Relaxed crystal structures

K2AuSb (Cmcm), relaxed in PBEsol:
{"group": "Cmcm", "cell": {"a": 10.432, "b": 7.821, "c": 6.425}, "sites": [["K", "8g", 0.171, 0.3333, 0.25], ["Au", "4a", 0, 0, 0], ["Sb", "4c", 0, 0.7308, 0.25]]}

K2AgBi (Cmcm), relaxed in PBEsol:
{"group": "Cmcm", "cell": {"a": 10.596, "b": 8.33, "c": 6.279}, "sites": [["K", "8g", 0.1736, 0.3465, 0.25], ["Ag", "4a", 0, 0, 0], ["Bi", "4c", 0, 0.7275, 0.25]]}
